Relaxed structures: Fm-3m MgS(100) on P-4m2 AlInP2(112) [zincblende (110)]

10 cells of MgS(100) on 3 of AlInP2(112), with [01-3] along [11-1]; the film is strained by +3.6% and −2.1% in the plane and −0.2% along its normal. The learned potential PET-MAD placed the film on the substrate, for up to three pairs of terminations. DFT then relaxed up to 6 Å on each side of the interface, with the rest of the substrate held and the rest of the film rigid, and the same atoms of each slab alone.

The interface (27 Al, 27 In, 70 Mg, 54 P and 70 S atoms), relaxed in r2SCAN+rVV10:
248
Lattice="0 8.0216 0 -16.9689 0 0 0 0 48" pbc="T T F"
P -12.788 5.844 6.647
P -7.132 5.844 6.647
P -1.476 5.844 6.647
P -12.989 2.04 6.809
P -7.332 2.04 6.809
P -1.676 2.04 6.809
In -11.705 7.989 7.326
In -6.048 7.989 7.326
In -0.392 7.989 7.326
Al -11.735 3.911 7.372
Al -6.079 3.911 7.372
Al -0.423 3.911 7.372
P -15.575 3.85 8.848
P -9.918 3.85 8.848
P -4.262 3.85 8.848
In -14.143 5.938 8.822
In -8.487 5.938 8.822
In -2.831 5.938 8.822
Al -14.154 1.945 8.87
Al -8.498 1.945 8.87
Al -2.841 1.945 8.87
P -15.546 0.022 9.04
P -9.89 0.022 9.04
P -4.234 0.022 9.04
P -12.744 1.855 10.823
P -7.088 1.855 10.823
P -1.431 1.855 10.823
In -11.338 3.963 10.966
In -5.681 3.963 10.966
In -0.025 3.963 10.966
P -12.769 6.053 10.993
P -7.113 6.053 10.993
P -1.456 6.053 10.993
Al -11.328 7.956 10.957
Al -5.671 7.956 10.957
Al -0.015 7.956 10.957
P -15.555 7.875 12.848
P -9.899 7.875 12.848
P -4.242 7.875 12.848
In -14.141 1.949 12.937
In -8.485 1.949 12.937
In -2.828 1.949 12.937
Al -14.141 5.96 12.937
Al -8.485 5.96 12.937
Al -2.828 5.96 12.937
P -15.555 4.045 13.027
P -9.899 4.045 13.027
P -4.242 4.045 13.027
Al -11.313 3.966 14.943
Al -5.656 3.966 14.943
Al 0 3.966 14.943
P -12.727 5.881 14.853
P -7.07 5.881 14.853
P -1.414 5.881 14.853
In -11.313 7.977 14.943
In -5.656 7.977 14.943
In 0 7.977 14.943
P -12.727 2.051 15.033
P -7.07 2.051 15.033
P -1.414 2.051 15.033
Al -14.141 1.972 16.948
Al -8.485 1.972 16.948
Al -2.828 1.972 16.948
P -15.555 3.887 16.858
P -9.899 3.887 16.858
P -4.242 3.887 16.858
In -14.141 5.983 16.948
In -8.485 5.983 16.948
In -2.828 5.983 16.948
P -15.555 0.057 17.038
P -9.899 0.057 17.038
P -4.242 0.057 17.038
P -7.073 1.88 18.829
Al -11.317 0.001 18.944
P -12.76 1.899 18.877
P -1.447 1.874 18.91
In -0.033 3.976 18.916
Al -16.965 7.998 18.936
In -11.301 3.977 18.978
In -5.67 3.97 18.961
P -12.711 6.082 19.027
P -7.075 6.082 19.038
P -1.418 6.093 19.041
Al -5.667 7.993 18.951
P -9.882 -0.001 20.845
P -15.498 7.864 20.834
Al -2.878 5.952 20.924
P -4.301 7.861 20.92
In -2.871 1.908 21.05
In -14.173 2.007 20.996
In -8.408 2.079 20.97
P -15.552 4.117 21.023
Al -14.039 5.991 21.001
Al -8.516 6.072 20.953
P -4.234 4.047 21.053
P -9.884 4.137 21.069
Al -0.383 3.878 22.463
In -11.65 0.052 22.631
In -0.283 7.769 22.596
Al -11.395 4.073 22.905
Al -5.778 4.203 22.861
P -7.297 5.984 22.929
In -5.815 0.074 22.96
P -1.688 5.743 22.965
P -12.857 5.946 23.029
P -12.808 2.216 23.087
P -7.091 2.259 23.061
P -1.386 1.909 23.168
S -10.547 3.79 25.137
Mg -8.006 4.477 25.063
S -5.144 4.737 25.059
S -4.313 0.19 25.258
Mg -2.858 5.889 25.415
Mg -13.23 2.764 25.7
Mg -1.036 1.336 25.888
S -15.619 2.014 25.946
S -0.357 6.899 25.907
S -12.204 0.415 26.013
Mg -4.593 2.591 25.983
Mg -11.546 6.022 25.973
S -8.915 6.858 25.978
Mg -9.709 1.257 26.077
S -1.997 3.599 26.085
S -14.055 5.198 26.08
Mg -14.766 7.614 26.124
Mg -6.66 7.873 26.095
S -7.359 2.195 26.207
Mg -16.516 4.441 26.201
S -1.332 1.192 28.527
Mg -15.632 2.033 28.536
S -13.075 2.832 28.528
S -4.653 2.795 28.517
S -11.431 5.991 28.545
S -3.058 6.045 28.458
Mg -8.931 6.811 28.52
Mg -0.467 6.854 28.514
S -6.315 7.61 28.549
Mg -12.286 0.431 28.562
S -9.793 1.265 28.603
Mg -7.258 2.101 28.628
Mg -2.126 3.649 28.558
S -8.056 4.482 28.646
Mg -13.986 5.201 28.583
S -14.838 7.647 28.623
Mg -3.814 0.373 28.674
Mg -10.56 3.656 28.719
S -16.552 4.436 28.663
Mg -5.539 5.202 28.672
S -12.304 0.421 31.176
S -3.819 0.421 31.176
Mg -9.758 1.224 31.176
Mg -1.274 1.224 31.176
S -15.698 2.026 31.176
S -7.213 2.026 31.176
Mg -13.152 2.828 31.176
Mg -4.668 2.828 31.176
S -10.607 3.63 31.176
S -2.122 3.63 31.176
Mg -16.546 4.432 31.176
Mg -8.062 4.432 31.176
S -14.001 5.234 31.176
S -5.516 5.234 31.176
Mg -11.455 6.037 31.176
Mg -2.971 6.037 31.176
S -8.91 6.839 31.176
S -0.425 6.839 31.176
Mg -14.849 7.641 31.176
Mg -6.365 7.641 31.176
Mg -12.304 0.421 33.761
Mg -3.819 0.421 33.761
S -9.758 1.224 33.761
S -1.274 1.224 33.761
Mg -15.698 2.026 33.761
Mg -7.213 2.026 33.761
S -13.152 2.828 33.761
S -4.668 2.828 33.761
Mg -10.607 3.63 33.761
Mg -2.122 3.63 33.761
S -16.546 4.432 33.761
S -8.062 4.432 33.761
Mg -14.001 5.234 33.761
Mg -5.516 5.234 33.761
S -11.455 6.037 33.761
S -2.971 6.037 33.761
Mg -8.91 6.839 33.761
Mg -0.425 6.839 33.761
S -14.849 7.641 33.761
S -6.365 7.641 33.761
S -12.304 0.421 36.346
S -3.819 0.421 36.346
Mg -9.758 1.224 36.346
Mg -1.274 1.224 36.346
S -15.698 2.026 36.346
S -7.213 2.026 36.346
Mg -13.152 2.828 36.346
Mg -4.668 2.828 36.346
S -10.607 3.63 36.346
S -2.122 3.63 36.346
Mg -16.546 4.432 36.346
Mg -8.062 4.432 36.346
S -14.001 5.234 36.346
S -5.516 5.234 36.346
Mg -11.455 6.037 36.346
Mg -2.971 6.037 36.346
S -8.91 6.839 36.346
S -0.425 6.839 36.346
Mg -14.849 7.641 36.346
Mg -6.365 7.641 36.346
S -9.76 1.222 38.9
S -1.276 1.222 38.9
S -13.154 2.826 38.9
S -4.669 2.826 38.9
S -16.547 4.431 38.9
S -8.063 4.431 38.9
S -11.457 6.035 38.9
S -2.972 6.035 38.9
S -14.851 7.639 38.9
S -6.366 7.639 38.9
Mg -12.3 0.423 38.978
Mg -3.815 0.423 38.978
Mg -15.693 2.027 38.978
Mg -7.209 2.027 38.978
Mg -10.603 3.631 38.978
Mg -2.118 3.631 38.978
Mg -13.996 5.236 38.978
Mg -5.512 5.236 38.978
Mg -8.906 6.84 38.978
Mg -0.421 6.84 38.978
Mg -9.759 1.226 41.399
Mg -1.274 1.226 41.399
Mg -13.152 2.83 41.399
Mg -4.668 2.83 41.399
Mg -16.546 4.434 41.399
Mg -8.062 4.434 41.399
Mg -11.456 6.039 41.399
Mg -2.971 6.039 41.399
Mg -14.849 7.643 41.399
Mg -6.365 7.643 41.399
S -12.304 0.421 41.581
S -3.82 0.421 41.581
S -15.698 2.026 41.581
S -7.214 2.026 41.581
S -10.607 3.63 41.581
S -2.123 3.63 41.581
S -14.001 5.234 41.581
S -5.517 5.234 41.581
S -8.911 6.839 41.581
S -0.426 6.839 41.581

The strained slab of Fm-3m MgS(100) alone (70 Mg and 70 S atoms), relaxed in r2SCAN+rVV10:
140
Lattice="0 8.0216 0 -16.9689 0 0 0 0 28.8" pbc="T T F"
S -12.301 0.441 6.566
S -3.817 0.441 6.566
S -15.695 2.045 6.566
S -7.211 2.045 6.566
S -10.604 3.649 6.566
S -2.12 3.649 6.566
S -13.998 5.253 6.566
S -5.514 5.253 6.566
S -8.908 6.858 6.566
S -0.423 6.858 6.566
Mg -9.756 1.243 6.753
Mg -1.272 1.243 6.753
Mg -13.15 2.847 6.753
Mg -4.666 2.847 6.753
Mg -16.544 4.452 6.753
Mg -8.059 4.452 6.753
Mg -11.453 6.056 6.753
Mg -2.969 6.056 6.753
Mg -14.847 7.66 6.753
Mg -6.362 7.66 6.753
Mg -12.3 0.441 9.183
Mg -3.816 0.441 9.183
S -9.755 1.243 9.248
S -1.271 1.243 9.248
Mg -15.694 2.045 9.183
Mg -7.21 2.045 9.183
S -13.149 2.847 9.248
S -4.665 2.847 9.248
Mg -10.603 3.649 9.183
Mg -2.119 3.649 9.183
S -16.543 4.451 9.248
S -8.058 4.451 9.248
Mg -13.997 5.253 9.183
Mg -5.513 5.253 9.183
S -11.452 6.056 9.248
S -2.968 6.056 9.248
Mg -8.906 6.858 9.183
Mg -0.422 6.858 9.183
S -14.846 7.66 9.248
S -6.361 7.66 9.248
S -12.299 0.441 11.815
S -3.815 0.441 11.815
Mg -9.754 1.243 11.815
Mg -1.27 1.243 11.815
S -15.693 2.045 11.815
S -7.209 2.045 11.815
Mg -13.148 2.847 11.815
Mg -4.663 2.847 11.815
S -10.602 3.649 11.815
S -2.118 3.649 11.815
Mg -16.541 4.452 11.815
Mg -8.057 4.452 11.815
S -13.996 5.254 11.815
S -5.512 5.254 11.815
Mg -11.451 6.056 11.815
Mg -2.966 6.056 11.815
S -8.905 6.858 11.815
S -0.421 6.858 11.815
Mg -14.845 7.66 11.815
Mg -6.36 7.66 11.815
Mg -12.299 0.441 14.4
Mg -3.815 0.441 14.4
S -9.754 1.243 14.4
S -1.27 1.243 14.4
Mg -15.693 2.045 14.4
Mg -7.209 2.045 14.4
S -13.148 2.847 14.4
S -4.663 2.847 14.4
Mg -10.602 3.649 14.4
Mg -2.118 3.649 14.4
S -16.541 4.452 14.4
S -8.057 4.452 14.4
Mg -13.996 5.254 14.4
Mg -5.512 5.254 14.4
S -11.451 6.056 14.4
S -2.966 6.056 14.4
Mg -8.905 6.858 14.4
Mg -0.421 6.858 14.4
S -14.845 7.66 14.4
S -6.36 7.66 14.4
S -12.299 0.441 16.985
S -3.815 0.441 16.985
Mg -9.754 1.243 16.985
Mg -1.27 1.243 16.985
S -15.693 2.045 16.985
S -7.209 2.045 16.985
Mg -13.148 2.847 16.985
Mg -4.663 2.847 16.985
S -10.602 3.649 16.985
S -2.118 3.649 16.985
Mg -16.541 4.452 16.985
Mg -8.057 4.452 16.985
S -13.996 5.254 16.985
S -5.512 5.254 16.985
Mg -11.451 6.056 16.985
Mg -2.966 6.056 16.985
S -8.905 6.858 16.985
S -0.421 6.858 16.985
Mg -14.845 7.66 16.985
Mg -6.36 7.66 16.985
S -9.755 1.242 19.539
S -1.271 1.242 19.539
S -13.149 2.846 19.539
S -4.665 2.846 19.539
S -16.543 4.45 19.539
S -8.059 4.45 19.539
S -11.452 6.055 19.539
S -2.968 6.055 19.539
S -14.846 7.659 19.539
S -6.362 7.659 19.539
Mg -12.295 0.442 19.617
Mg -3.811 0.442 19.617
Mg -15.689 2.046 19.617
Mg -7.204 2.046 19.617
Mg -10.598 3.651 19.617
Mg -2.114 3.651 19.617
Mg -13.992 5.255 19.617
Mg -5.507 5.255 19.617
Mg -8.901 6.859 19.617
Mg -0.417 6.859 19.617
Mg -9.754 1.245 22.038
Mg -1.27 1.245 22.038
Mg -13.148 2.849 22.038
Mg -4.663 2.849 22.038
Mg -16.542 4.454 22.038
Mg -8.057 4.454 22.038
Mg -11.451 6.058 22.038
Mg -2.967 6.058 22.038
Mg -14.845 7.662 22.038
Mg -6.36 7.662 22.038
S -12.3 0.441 22.22
S -3.815 0.441 22.22
S -15.694 2.045 22.22
S -7.209 2.045 22.22
S -10.603 3.649 22.22
S -2.118 3.649 22.22
S -13.997 5.254 22.22
S -5.512 5.254 22.22
S -8.906 6.858 22.22
S -0.421 6.858 22.22
